Relaxed structures from a DFT study of W on Ir's site at the 1/2⟨110⟩ edge dislocation in Ir (Fm-3m)

They can include metastable forms and reference structures, such as a clean host or a free molecule. Learned potentials proposed many of the starting structures, and made any amorphous part.

The defect in the dipole's cell (Ir743W), relaxed in PBEsol with the first 502 atoms held:
744
Lattice="42.242 0 0 0.0701 26.5451 2.3458 0 0 9.383" pbc="T T T"
Ir 19.674 1.133 0.743
Ir 2.668 1.22 0.73
Ir 16.853 1.278 0.72
Ir 5.489 1.352 0.706
Ir 8.315 1.439 0.677
Ir 11.181 1.449 0.669
Ir 14.026 1.4 0.69
Ir 28.224 7.383 0.734
Ir 30.926 7.353 0.733
Ir 33.63 7.372 0.733
Ir 36.332 7.435 0.734
Ir 25.526 7.457 0.736
Ir 39.026 7.532 0.736
Ir 22.84 7.565 0.741
Ir 41.702 7.654 0.747
Ir 33.708 0.748 0.805
Ir 36.507 0.834 0.788
Ir 39.303 0.955 0.769
Ir 42.103 1.085 0.75
Ir 20.177 7.7 0.76
Ir 2.107 7.796 0.775
Ir 17.555 7.863 0.803
Ir 4.707 7.96 0.83
Ir 7.276 8.044 0.896
Ir 9.841 8.022 0.949
Ir 12.414 8.031 0.931
Ir 14.977 8.009 0.867
Ir 6.8 3.602 1.431
Ir 9.733 3.622 1.377
Ir 12.665 3.618 1.392
Ir 26.747 3.003 1.547
Ir 23.969 3.109 1.533
Ir 37.836 3.08 1.538
Ir 21.181 3.238 1.515
Ir 40.616 3.198 1.523
Ir 1.162 3.329 1.503
Ir 18.383 3.382 1.49
Ir 3.962 3.468 1.474
Ir 15.565 3.534 1.456
Ir 34.949 9.616 1.505
Ir 37.622 9.698 1.511
Ir 40.283 9.813 1.522
Ir 0.686 9.95 1.541
Ir 40.096 16.521 1.542
Ir 29.52 2.937 1.554
Ir 32.292 2.931 1.555
Ir 35.063 2.984 1.55
Ir 18.97 10.005 1.554
Ir 3.313 10.1 1.57
Ir 5.931 10.223 1.606
Ir 13.737 10.248 1.623
Ir 16.351 10.158 1.589
Ir 8.541 10.271 1.633
Ir 11.137 10.272 1.638
Ir 0.492 16.664 1.564
Ir 3.149 16.787 1.577
Ir 5.818 16.881 1.584
Ir 8.494 16.936 1.588
Ir 11.169 16.945 1.59
Ir 13.844 16.908 1.586
Ir 8.284 5.759 2.011
Ir 11.192 5.761 1.983
Ir 14.15 5.728 2.069
Ir 17.116 5.632 2.23
Ir 5.264 5.703 2.182
Ir 30.916 5.138 2.314
Ir 25.435 5.249 2.306
Ir 28.178 5.171 2.312
Ir 33.652 5.159 2.313
Ir 36.393 5.227 2.308
Ir 39.138 5.327 2.3
Ir 22.684 5.359 2.296
Ir 41.892 5.447 2.288
Ir 19.923 5.49 2.277
Ir 2.424 5.579 2.26
Ir 36.253 11.873 2.282
Ir 38.904 11.98 2.296
Ir 41.544 12.115 2.315
Ir 1.937 12.261 2.339
Ir 38.68 18.671 2.3
Ir 41.312 18.822 2.337
Ir 40.864 25.39 2.347
Ir 1.424 25.523 2.329
Ir 4.221 25.648 2.309
Ir 18.241 25.573 2.321
Ir 7.017 25.749 2.291
Ir 15.44 25.696 2.301
Ir 9.823 25.798 2.282
Ir 12.638 25.779 2.285
Ir 17.726 12.317 2.352
Ir 4.569 12.395 2.368
Ir 15.094 12.433 2.383
Ir 7.204 12.476 2.398
Ir 9.835 12.503 2.415
Ir 12.462 12.49 2.409
Ir 1.739 18.95 2.353
Ir 4.428 19.056 2.357
Ir 7.128 19.131 2.358
Ir 15.235 19.091 2.356
Ir 9.832 19.166 2.358
Ir 12.534 19.152 2.358
Ir 38.052 25.254 2.368
Ir 6.901 1.404 3.036
Ir 12.611 1.437 3.022
Ir 9.741 1.451 3.015
Ir 35.109 0.785 3.143
Ir 37.904 0.892 3.124
Ir 40.702 1.019 3.105
Ir 1.263 1.153 3.086
Ir 18.266 1.205 3.077
Ir 4.078 1.289 3.065
Ir 15.44 1.345 3.052
Ir 26.874 7.415 3.08
Ir 29.575 7.362 3.079
Ir 32.278 7.357 3.079
Ir 34.981 7.399 3.079
Ir 24.181 7.507 3.083
Ir 37.68 7.48 3.08
Ir 21.505 7.63 3.094
Ir 40.367 7.59 3.086
Ir 0.788 7.722 3.104
Ir 18.86 7.777 3.123
Ir 3.413 7.877 3.145
Ir 37.529 14.145 3.074
Ir 40.161 14.284 3.102
Ir 0.554 14.429 3.126
Ir 3.196 14.561 3.144
Ir 16.465 14.604 3.149
Ir 0.226 21.094 3.146
Ir 2.979 21.211 3.135
Ir 5.723 21.307 3.128
Ir 13.938 21.339 3.125
Ir 8.463 21.368 3.123
Ir 11.2 21.38 3.123
Ir 16.264 7.949 3.179
Ir 5.994 8.019 3.209
Ir 13.695 8.034 3.247
Ir 5.849 14.661 3.157
Ir 8.505 14.715 3.168
Ir 11.159 14.723 3.171
Ir 13.813 14.687 3.163
Ir 39.701 20.963 3.17
Ir 8.557 8.041 3.273
Ir 11.129 8.018 3.297
Ir 8.262 3.624 3.741
Ir 11.193 3.619 3.722
Ir 19.783 3.308 3.849
Ir 2.56 3.398 3.836
Ir 5.374 3.54 3.803
Ir 16.979 3.456 3.82
Ir 14.134 3.597 3.773
Ir 33.611 9.59 3.849
Ir 30.906 2.926 3.9
Ir 28.134 2.964 3.897
Ir 33.677 2.951 3.899
Ir 36.449 3.028 3.89
Ir 25.36 3.052 3.886
Ir 39.225 3.137 3.877
Ir 22.576 3.172 3.871
Ir 42.009 3.262 3.859
Ir 36.286 9.652 3.853
Ir 38.954 9.752 3.861
Ir 20.285 9.927 3.886
Ir 41.608 9.879 3.876
Ir 2.001 10.024 3.9
Ir 17.659 10.085 3.916
Ir 4.623 10.17 3.934
Ir 38.783 16.446 3.872
Ir 41.413 16.594 3.9
Ir 1.818 16.728 3.917
Ir 4.482 16.838 3.927
Ir 7.156 16.914 3.933
Ir 9.832 16.946 3.935
Ir 12.507 16.933 3.934
Ir 15.18 16.873 3.929
Ir 40.962 23.214 3.93
Ir 1.507 23.342 3.911
Ir 4.286 23.459 3.897
Ir 7.058 23.548 3.886
Ir 15.374 23.501 3.892
Ir 9.83 23.593 3.882
Ir 12.601 23.575 3.884
Ir 15.043 10.213 3.953
Ir 7.238 10.257 3.968
Ir 9.84 10.274 3.984
Ir 12.435 10.265 3.979
Ir 38.165 23.075 3.957
Ir 9.744 5.763 4.33
Ir 6.777 5.737 4.43
Ir 12.648 5.752 4.35
Ir 15.676 5.691 4.517
Ir 24.061 5.301 4.647
Ir 37.765 5.274 4.65
Ir 21.305 5.423 4.634
Ir 40.514 5.385 4.641
Ir 1.031 5.513 4.623
Ir 3.833 5.646 4.58
Ir 18.526 5.561 4.604
Ir 37.58 11.921 4.634
Ir 5.619 25.703 4.646
Ir 14.04 25.745 4.637
Ir 8.418 25.781 4.63
Ir 11.232 25.798 4.628
Ir 29.547 5.148 4.66
Ir 32.284 5.142 4.66
Ir 26.807 5.205 4.655
Ir 35.022 5.188 4.657
Ir 40.225 12.045 4.651
Ir 0.62 12.187 4.672
Ir 3.253 12.332 4.699
Ir 5.886 12.443 4.729
Ir 16.41 12.382 4.713
Ir 13.778 12.468 4.744
Ir 39.99 18.75 4.668
Ir 0.401 18.888 4.692
Ir 3.081 19.006 4.701
Ir 5.777 19.098 4.703
Ir 13.885 19.127 4.703
Ir 8.48 19.154 4.704
Ir 11.183 19.165 4.704
Ir 36.641 25.188 4.726
Ir 39.46 25.323 4.703
Ir 42.266 25.457 4.684
Ir 2.823 25.587 4.665
Ir 16.84 25.638 4.656
Ir 8.52 12.495 4.755
Ir 11.148 12.501 4.761
Ir 19.675 1.132 5.434
Ir 42.103 1.085 5.442
Ir 2.668 1.22 5.422
Ir 16.853 1.279 5.411
Ir 5.489 1.353 5.398
Ir 8.315 1.439 5.369
Ir 11.181 1.449 5.36
Ir 14.027 1.4 5.381
Ir 28.224 7.383 5.425
Ir 30.926 7.353 5.424
Ir 33.63 7.372 5.425
Ir 36.332 7.435 5.425
Ir 25.526 7.457 5.427
Ir 39.026 7.532 5.428
Ir 22.84 7.565 5.433
Ir 41.702 7.653 5.439
Ir 38.845 14.211 5.434
Ir 33.708 0.748 5.496
Ir 36.507 0.834 5.479
Ir 39.303 0.955 5.46
Ir 20.177 7.7 5.451
Ir 2.107 7.796 5.467
Ir 17.555 7.863 5.494
Ir 4.706 7.96 5.521
Ir 41.478 14.357 5.46
Ir 1.874 14.498 5.481
Ir 4.521 14.617 5.497
Ir 7.177 14.694 5.509
Ir 9.832 14.725 5.517
Ir 12.485 14.711 5.514
Ir 15.139 14.652 5.502
Ir 38.296 20.897 5.538
Ir 41.089 21.03 5.501
Ir 1.604 21.155 5.486
Ir 4.352 21.263 5.477
Ir 7.094 21.343 5.471
Ir 15.309 21.3 5.474
Ir 9.832 21.38 5.468
Ir 12.568 21.366 5.469
Ir 7.276 8.044 5.588
Ir 9.841 8.022 5.641
Ir 12.414 8.031 5.622
Ir 14.977 8.009 5.559
Ir 15.564 3.534 6.148
Ir 6.8 3.602 6.122
Ir 9.733 3.622 6.068
Ir 12.665 3.618 6.084
Ir 29.52 2.937 6.245
Ir 32.292 2.931 6.246
Ir 26.747 3.003 6.238
Ir 35.063 2.984 6.241
Ir 23.969 3.109 6.225
Ir 37.836 3.08 6.229
Ir 21.181 3.238 6.207
Ir 40.616 3.198 6.214
Ir 1.162 3.329 6.194
Ir 18.384 3.381 6.181
Ir 3.962 3.468 6.166
Ir 34.949 9.616 6.197
Ir 37.622 9.698 6.203
Ir 40.283 9.813 6.213
Ir 0.686 9.95 6.232
Ir 18.97 10.005 6.245
Ir 40.096 16.521 6.234
Ir 2.897 23.403 6.249
Ir 16.763 23.449 6.244
Ir 5.673 23.508 6.236
Ir 13.988 23.544 6.232
Ir 8.444 23.577 6.229
Ir 11.215 23.592 6.228
Ir 3.313 10.1 6.262
Ir 5.931 10.223 6.298
Ir 13.737 10.248 6.314
Ir 16.351 10.158 6.28
Ir 8.541 10.271 6.324
Ir 11.137 10.272 6.33
Ir 0.492 16.664 6.256
Ir 3.149 16.787 6.269
Ir 5.818 16.881 6.276
Ir 8.494 16.936 6.28
Ir 11.169 16.945 6.281
Ir 13.844 16.908 6.277
Ir 39.565 23.145 6.288
Ir 0.115 23.28 6.266
Ir 8.284 5.759 6.702
Ir 11.192 5.761 6.675
Ir 14.15 5.728 6.76
Ir 17.116 5.632 6.922
Ir 5.264 5.703 6.873
Ir 30.916 5.138 7.006
Ir 25.435 5.249 6.998
Ir 28.178 5.17 7.004
Ir 33.652 5.159 7.005
Ir 36.393 5.227 7
Ir 39.138 5.327 6.992
Ir 22.684 5.359 6.987
Ir 41.892 5.447 6.98
Ir 19.923 5.49 6.968
Ir 2.424 5.579 6.952
Ir 36.253 11.873 6.973
Ir 38.904 11.98 6.988
Ir 41.544 12.115 7.006
Ir 1.936 12.261 7.031
Ir 17.726 12.317 7.043
Ir 38.68 18.671 6.992
Ir 41.312 18.822 7.029
Ir 1.739 18.95 7.044
Ir 4.428 19.056 7.048
Ir 7.128 19.131 7.049
Ir 15.235 19.091 7.048
Ir 9.832 19.166 7.05
Ir 12.534 19.152 7.049
Ir 40.864 25.39 7.039
Ir 1.424 25.523 7.02
Ir 4.221 25.648 7.001
Ir 18.241 25.573 7.013
Ir 7.017 25.749 6.983
Ir 15.441 25.696 6.992
Ir 9.823 25.798 6.973
Ir 12.638 25.779 6.977
Ir 4.569 12.395 7.059
Ir 15.094 12.433 7.075
Ir 7.204 12.476 7.089
Ir 9.835 12.503 7.106
Ir 12.462 12.49 7.101
Ir 38.052 25.254 7.06
Ir 15.44 1.345 7.743
Ir 6.901 1.405 7.728
Ir 12.611 1.437 7.714
Ir 9.741 1.451 7.706
Ir 35.109 0.785 7.834
Ir 37.904 0.892 7.816
Ir 40.702 1.019 7.797
Ir 1.264 1.153 7.778
Ir 18.266 1.205 7.769
Ir 4.078 1.289 7.756
Ir 26.874 7.415 7.772
Ir 29.575 7.362 7.77
Ir 32.278 7.357 7.77
Ir 34.981 7.399 7.771
Ir 24.181 7.507 7.775
Ir 37.68 7.48 7.772
Ir 21.505 7.63 7.786
Ir 40.367 7.59 7.777
Ir 0.788 7.722 7.796
Ir 18.86 7.777 7.815
Ir 3.413 7.877 7.837
Ir 37.529 14.145 7.766
Ir 40.161 14.284 7.794
Ir 0.554 14.429 7.817
Ir 3.196 14.561 7.835
Ir 16.465 14.604 7.841
Ir 5.849 14.661 7.849
Ir 0.226 21.094 7.838
Ir 2.979 21.211 7.827
Ir 5.723 21.307 7.819
Ir 13.938 21.339 7.817
Ir 8.463 21.368 7.815
Ir 11.2 21.38 7.814
Ir 16.264 7.949 7.87
Ir 5.994 8.019 7.9
Ir 13.695 8.034 7.938
Ir 8.505 14.715 7.86
Ir 11.159 14.723 7.863
Ir 13.813 14.687 7.855
Ir 39.701 20.963 7.862
Ir 8.558 8.041 7.964
Ir 11.129 8.018 7.988
Ir 8.262 3.625 8.433
Ir 11.194 3.619 8.413
Ir 19.783 3.308 8.541
Ir 2.56 3.398 8.527
Ir 5.374 3.54 8.494
Ir 16.979 3.456 8.511
Ir 14.134 3.597 8.465
Ir 33.611 9.59 8.54
Ir 36.286 9.652 8.545
Ir 30.906 2.926 8.592
Ir 28.134 2.964 8.589
Ir 33.677 2.951 8.591
Ir 36.449 3.028 8.582
Ir 25.359 3.052 8.578
Ir 39.225 3.137 8.568
Ir 22.576 3.172 8.562
Ir 42.009 3.262 8.551
Ir 38.954 9.752 8.553
Ir 20.285 9.927 8.577
Ir 41.608 9.879 8.567
Ir 2.001 10.024 8.591
Ir 17.659 10.085 8.608
Ir 4.623 10.17 8.625
Ir 15.043 10.213 8.644
Ir 38.783 16.446 8.564
Ir 41.413 16.594 8.592
Ir 1.818 16.728 8.609
Ir 4.482 16.838 8.619
Ir 7.156 16.914 8.624
Ir 9.832 16.946 8.627
Ir 12.507 16.933 8.625
Ir 15.18 16.873 8.62
Ir 38.165 23.075 8.649
Ir 40.962 23.214 8.622
Ir 1.507 23.342 8.603
Ir 4.286 23.459 8.588
Ir 7.058 23.548 8.577
Ir 15.374 23.501 8.583
Ir 9.83 23.593 8.574
Ir 12.601 23.575 8.575
Ir 7.238 10.257 8.659
Ir 9.84 10.274 8.675
Ir 12.435 10.265 8.671
Ir 9.744 5.764 9.022
Ir 12.648 5.752 9.041
Ir 6.776 5.737 9.122
Ir 15.676 5.691 9.209
Ir 26.807 5.205 9.347
Ir 35.022 5.188 9.348
Ir 24.061 5.301 9.339
Ir 37.765 5.274 9.342
Ir 21.305 5.423 9.326
Ir 40.515 5.385 9.332
Ir 1.031 5.513 9.315
Ir 3.833 5.646 9.271
Ir 18.526 5.561 9.295
Ir 37.58 11.921 9.326
Ir 40.225 12.045 9.342
Ir 16.84 25.638 9.348
Ir 5.619 25.703 9.337
Ir 14.04 25.745 9.329
Ir 8.418 25.781 9.322
Ir 11.232 25.798 9.319
Ir 29.547 5.148 9.351
Ir 32.284 5.142 9.352
Ir 0.62 12.187 9.363
Ir 3.253 12.332 9.39
Ir 5.886 12.443 9.421
Ir 16.41 12.382 9.404
Ir 8.52 12.495 9.446
Ir 13.777 12.468 9.436
Ir 39.99 18.75 9.36
Ir 0.401 18.888 9.384
Ir 3.081 19.006 9.393
Ir 5.777 19.098 9.395
Ir 13.885 19.127 9.395
Ir 8.48 19.154 9.395
Ir 11.183 19.165 9.395
Ir 36.641 25.188 9.417
Ir 39.46 25.323 9.395
Ir 42.266 25.457 9.375
Ir 2.823 25.587 9.356
Ir 11.148 12.501 9.452
Ir 38.845 14.211 10.126
Ir 41.478 14.357 10.152
Ir 1.874 14.498 10.172
Ir 4.521 14.617 10.188
Ir 7.177 14.694 10.201
Ir 9.832 14.725 10.209
Ir 12.485 14.711 10.206
Ir 15.139 14.652 10.194
Ir 38.296 20.897 10.23
Ir 41.089 21.03 10.192
Ir 1.604 21.155 10.178
Ir 4.352 21.263 10.168
Ir 7.094 21.343 10.162
Ir 15.309 21.3 10.166
Ir 9.832 21.38 10.16
Ir 12.568 21.366 10.161
Ir 2.897 23.403 10.941
Ir 16.763 23.449 10.936
Ir 5.673 23.508 10.928
Ir 13.988 23.544 10.924
Ir 8.444 23.577 10.92
Ir 11.215 23.592 10.92
Ir 39.565 23.145 10.979
Ir 0.115 23.28 10.957
Ir 30.904 0.727 0.814
Ir 28.087 0.762 0.806
Ir 25.286 0.859 0.787
Ir 22.488 0.987 0.764
Ir 27.047 16.329 1.447
Ir 29.65 16.262 1.449
Ir 32.247 16.252 1.446
Ir 26.925 9.635 1.505
Ir 29.598 9.582 1.501
Ir 32.273 9.577 1.501
Ir 24.257 9.725 1.514
Ir 21.604 9.852 1.529
Ir 34.855 16.273 1.471
Ir 24.427 16.399 1.509
Ir 37.472 16.372 1.508
Ir 21.806 16.563 1.54
Ir 19.168 16.708 1.565
Ir 16.512 16.827 1.579
Ir 30.954 18.51 2.128
Ir 25.802 18.543 2.234
Ir 28.376 18.497 2.153
Ir 33.528 18.476 2.169
Ir 36.094 18.517 2.24
Ir 28.289 11.824 2.268
Ir 30.941 11.798 2.263
Ir 33.596 11.812 2.269
Ir 25.635 11.897 2.281
Ir 22.989 12.014 2.299
Ir 20.354 12.162 2.322
Ir 23.222 18.706 2.3
Ir 20.587 18.864 2.339
Ir 21.051 25.432 2.342
Ir 17.921 18.993 2.352
Ir 26.697 25.149 2.396
Ir 29.543 25.094 2.428
Ir 32.405 25.076 2.423
Ir 35.233 25.132 2.396
Ir 23.873 25.282 2.366
Ir 29.63 14.033 3.02
Ir 32.259 14.022 3.02
Ir 34.893 14.054 3.042
Ir 26.687 0.805 3.143
Ir 23.888 0.92 3.122
Ir 21.083 1.06 3.099
Ir 27.001 14.059 3.054
Ir 24.37 14.177 3.073
Ir 21.738 14.324 3.104
Ir 19.107 14.477 3.13
Ir 19.436 21.139 3.145
Ir 16.683 21.255 3.133
Ir 29.492 0.737 3.156
Ir 32.31 0.731 3.157
Ir 36.879 20.834 3.233
Ir 25.024 20.857 3.236
Ir 22.21 21.001 3.176
Ir 28.078 20.787 3.421
Ir 33.869 20.767 3.409
Ir 30.963 20.761 3.457
Ir 28.261 9.602 3.848
Ir 30.935 9.574 3.845
Ir 25.739 16.341 3.831
Ir 28.348 16.273 3.8
Ir 30.949 16.254 3.791
Ir 33.549 16.254 3.804
Ir 36.163 16.313 3.835
Ir 25.59 9.674 3.854
Ir 22.929 9.785 3.865
Ir 23.119 16.48 3.87
Ir 20.49 16.638 3.901
Ir 17.842 16.772 3.918
Ir 20.948 23.255 3.928
Ir 18.156 23.39 3.907
Ir 35.337 22.935 3.997
Ir 26.577 22.951 3.993
Ir 23.751 23.108 3.961
Ir 29.522 22.919 4.066
Ir 32.42 22.902 4.06
Ir 27.095 18.504 4.54
Ir 29.675 18.51 4.477
Ir 32.246 18.494 4.486
Ir 34.81 18.481 4.549
Ir 29.616 11.805 4.61
Ir 32.268 11.799 4.61
Ir 34.924 11.837 4.62
Ir 24.31 11.948 4.635
Ir 26.961 11.853 4.622
Ir 24.506 18.617 4.619
Ir 37.383 18.586 4.617
Ir 21.669 12.084 4.654
Ir 19.039 12.24 4.681
Ir 21.908 18.788 4.669
Ir 19.257 18.933 4.692
Ir 16.579 19.047 4.7
Ir 25.286 25.209 4.728
Ir 22.458 25.359 4.702
Ir 19.646 25.503 4.678
Ir 28.108 25.106 4.757
Ir 30.972 25.081 4.776
Ir 33.821 25.092 4.758
Ir 28.317 14.046 5.379
Ir 30.946 14.023 5.362
Ir 33.575 14.032 5.375
Ir 25.682 14.118 5.407
Ir 36.211 14.092 5.403
Ir 23.052 14.244 5.434
Ir 30.901 0.725 5.503
Ir 28.088 0.764 5.497
Ir 25.287 0.858 5.478
Ir 22.487 0.989 5.456
Ir 20.423 14.402 5.464
Ir 17.786 14.545 5.486
Ir 23.621 20.93 5.548
Ir 20.817 21.072 5.501
Ir 18.058 21.2 5.483
Ir 26.542 20.812 5.673
Ir 35.391 20.793 5.666
Ir 29.509 20.768 5.794
Ir 32.401 20.758 5.794
Ir 29.652 16.255 6.142
Ir 32.247 16.25 6.142
Ir 26.925 9.635 6.195
Ir 29.598 9.581 6.192
Ir 32.272 9.58 6.193
Ir 24.257 9.724 6.206
Ir 21.605 9.856 6.221
Ir 27.046 16.294 6.154
Ir 34.855 16.273 6.162
Ir 24.426 16.394 6.2
Ir 37.472 16.372 6.199
Ir 21.807 16.56 6.234
Ir 19.168 16.708 6.256
Ir 16.512 16.827 6.27
Ir 25.171 23.02 6.327
Ir 36.758 23.004 6.319
Ir 22.348 23.18 6.288
Ir 19.551 23.325 6.262
Ir 28.029 22.929 6.368
Ir 30.964 22.91 6.414
Ir 33.89 22.901 6.378
Ir 30.951 18.506 6.817
Ir 25.811 18.521 6.921
Ir 28.375 18.487 6.854
Ir 33.527 18.477 6.859
Ir 36.094 18.518 6.929
Ir 28.287 11.823 6.962
Ir 30.941 11.798 6.955
Ir 33.597 11.812 6.961
Ir 25.637 11.896 6.974
Ir 22.988 12.013 6.99
Ir 20.353 12.16 7.013
Ir 23.226 18.705 6.99
Ir 20.59 18.864 7.027
Ir 17.921 18.993 7.042
Ir 21.052 25.431 7.035
Ir 26.698 25.15 7.092
Ir 29.532 25.086 7.114
Ir 32.403 25.077 7.114
Ir 35.232 25.132 7.087
Ir 23.872 25.281 7.058
Ir 29.638 14.015 7.711
Ir 32.261 14.022 7.712
Ir 27.002 14.086 7.737
Ir 34.894 14.054 7.733
Ir 29.494 0.738 7.849
Ir 32.31 0.731 7.848
Ir 26.686 0.804 7.834
Ir 23.888 0.92 7.813
Ir 21.083 1.059 7.791
Ir 24.359 14.151 7.76
Ir 21.736 14.323 7.796
Ir 19.105 14.476 7.821
Ir 19.438 21.139 7.836
Ir 16.684 21.255 7.824
Ir 36.883 20.833 7.923
Ir 22.209 20.998 7.863
Ir 25.077 20.849 7.952
Ir 28.1 20.78 8.1
Ir 30.963 20.762 8.149
Ir 33.867 20.768 8.101
Ir 28.261 9.603 8.54
Ir 30.935 9.574 8.538
Ir 25.591 9.676 8.546
Ir 28.34 16.297 8.497
Ir 30.946 16.253 8.481
Ir 33.549 16.252 8.494
Ir 36.163 16.313 8.526
Ir 25.742 16.35 8.527
Ir 22.929 9.785 8.558
Ir 23.117 16.474 8.56
Ir 20.488 16.636 8.592
Ir 17.842 16.772 8.61
Ir 23.757 23.096 8.647
Ir 20.95 23.255 8.62
Ir 18.156 23.39 8.599
Ir 35.339 22.935 8.687
Ir 26.605 22.952 8.702
Ir 29.519 22.925 8.756
Ir 32.419 22.905 8.751
Ir 29.653 18.511 9.172
Ir 32.25 18.495 9.18
Ir 34.806 18.48 9.239
W 27.071 18.567 9.221
Ir 29.614 11.806 9.303
Ir 32.268 11.799 9.302
Ir 34.924 11.837 9.312
Ir 24.311 11.949 9.33
Ir 26.961 11.863 9.313
Ir 21.67 12.085 9.347
Ir 24.514 18.594 9.318
Ir 37.379 18.587 9.308
Ir 19.039 12.239 9.373
Ir 21.896 18.791 9.359
Ir 19.259 18.932 9.383
Ir 16.583 19.047 9.392
Ir 33.822 25.092 9.449
Ir 25.287 25.208 9.415
Ir 22.463 25.356 9.39
Ir 19.646 25.503 9.369
Ir 28.115 25.11 9.452
Ir 30.975 25.085 9.467
Ir 30.943 14.026 10.054
Ir 33.575 14.032 10.066
Ir 25.686 14.126 10.097
Ir 28.316 14.055 10.067
Ir 36.211 14.092 10.095
Ir 23.055 14.247 10.126
Ir 20.423 14.403 10.155
Ir 17.787 14.545 10.177
Ir 23.605 20.923 10.229
Ir 20.819 21.074 10.195
Ir 18.06 21.2 10.175
Ir 26.6 20.823 10.427
Ir 35.398 20.792 10.354
Ir 29.522 20.774 10.486
Ir 32.405 20.759 10.484
Ir 25.144 23.033 11.009
Ir 36.758 23.004 11.011
Ir 22.347 23.181 10.979
Ir 19.55 23.326 10.954
Ir 28.071 22.936 11.08
Ir 30.965 22.912 11.104
Ir 33.894 22.9 11.068
